Relaxed point defects in Y6Al2N (Fm-3m)

Each is one defect in a periodic cell, named by the atoms that it adds and removes. Nearby atoms may have rearranged, and its site needn't be the most stable one. Unless it was free, the lattice is the bulk crystal's, which may come from another functional.

One N vacancy (Al12N5Y36), relaxed in r2SCAN:
53
Lattice="-9.6089 -4.8045 4.8045 0 -9.6089 9.6089 -4.8045 4.8045 9.6089" pbc="T T T"
Al -2.41 -2.414 2.414
Y -7.239 -4.806 4.806
Y -2.35 -4.804 4.804
N 0 -4.804 4.804
Y -4.82 -2.359 4.807
N -4.804 0.001 4.805
Y -2.445 0 4.79
Al -7.2 -7.218 7.218
Al -2.409 -7.195 7.195
Y -9.615 -4.805 7.173
Y -4.82 -4.81 7.246
Al -7.194 -2.396 7.217
Al -2.397 -2.401 7.211
Y -4.8 0.018 7.164
Y -7.259 -9.609 9.609
Y -2.369 -9.607 9.607
Y -9.613 -7.248 9.596
Y -4.789 -7.167 9.604
Y -7.166 -4.812 9.585
N -4.804 -4.8 9.613
Y -2.443 -4.828 9.602
Y -4.799 -2.457 9.601
Y -9.604 -2.359 9.591
N -9.609 -0.001 9.608
Y -7.249 0.015 9.609
Y -4.81 2.436 9.609
Al -7.199 -11.999 11.999
Y -9.605 -9.622 11.97
Al -7.212 -7.202 12.012
Al -2.415 -7.196 12.017
Y -4.81 -4.813 11.957
Al -11.999 -2.413 12.005
Al -7.202 -2.406 12.01
Y -9.624 -0.003 11.968
Y -4.789 -9.606 12.055
Y -9.604 -4.796 12.066
Y -4.809 0.013 12.052
Y -9.603 -12.045 14.413
Y -7.164 -9.623 14.414
Y -9.614 -7.152 14.421
Y -4.809 -7.25 14.431
Y -11.971 -4.781 14.421
N -9.609 -4.808 14.409
Y -7.247 -4.797 14.437
Y -9.625 -2.442 14.419
Y -4.8 -2.361 14.427
Al -12.016 -7.208 16.811
Al -7.219 -7.213 16.805
Y -9.593 -4.799 16.776
Y -4.799 -4.804 16.85
Y -9.614 -9.627 16.859
Y -11.969 -9.609 19.232
Y -9.594 -7.25 19.215

One Al vacancy (Al11N6Y36), relaxed in r2SCAN:
53
Lattice="-9.6089 -4.8045 4.8045 0 -9.6089 9.6089 -4.8045 4.8045 9.6089" pbc="T T T"
Al -2.403 -2.401 2.4
Y -2.355 -4.801 4.81
Y -4.76 -2.339 4.767
Y -2.434 0.01 4.795
Y -9.643 -4.849 7.146
Y -4.76 0.038 7.143
Al -7.205 -7.196 7.208
Al -2.404 -7.201 7.216
Al -2.416 -2.4 7.205
Y -4.767 -4.844 7.27
N -9.608 -9.61 9.61
Y -7.258 -9.606 9.606
Y -9.607 -7.256 9.605
Y -4.798 -7.169 9.61
N -4.798 -4.811 9.616
Y -2.436 -4.809 9.614
Y -4.767 -2.465 9.649
Y -4.81 2.435 9.602
Y -7.146 -4.853 9.657
Y -9.643 -2.341 9.653
Y -7.269 0.039 9.651
Al -7.212 -12.007 12.024
Y -9.603 -9.612 11.964
Y -4.801 -9.604 12.048
Al -7.203 -7.207 12.012
Al -2.384 -7.207 12.011
Y -4.798 -4.805 11.974
Al -12.012 -2.4 12.01
Al -7.205 -2.404 12
Y -9.615 0.007 11.979
Y -9.607 -4.801 12.06
Y -4.809 -0.005 12.058
Y -9.65 -12.07 14.369
Y -7.147 -9.565 14.37
N -4.8 -9.603 14.407
Y -9.603 -7.16 14.416
Y -4.801 -7.244 14.409
Y -11.964 -4.81 14.41
N -9.608 -4.805 14.415
Y -7.258 -4.802 14.411
Y -9.613 -2.449 14.418
Y -4.809 -2.35 14.416
Y -12.073 -0.042 14.375
Al -12.013 -7.216 16.81
Al -7.212 -7.219 16.811
Y -9.613 -4.807 16.764
Y -9.65 -9.565 16.875
Y -4.815 -4.806 16.854
Y -11.974 -9.601 19.227
N -9.614 -9.605 19.221
Y -9.619 -7.245 19.22
Y -7.169 -4.814 19.21
N -4.81 -4.808 19.213
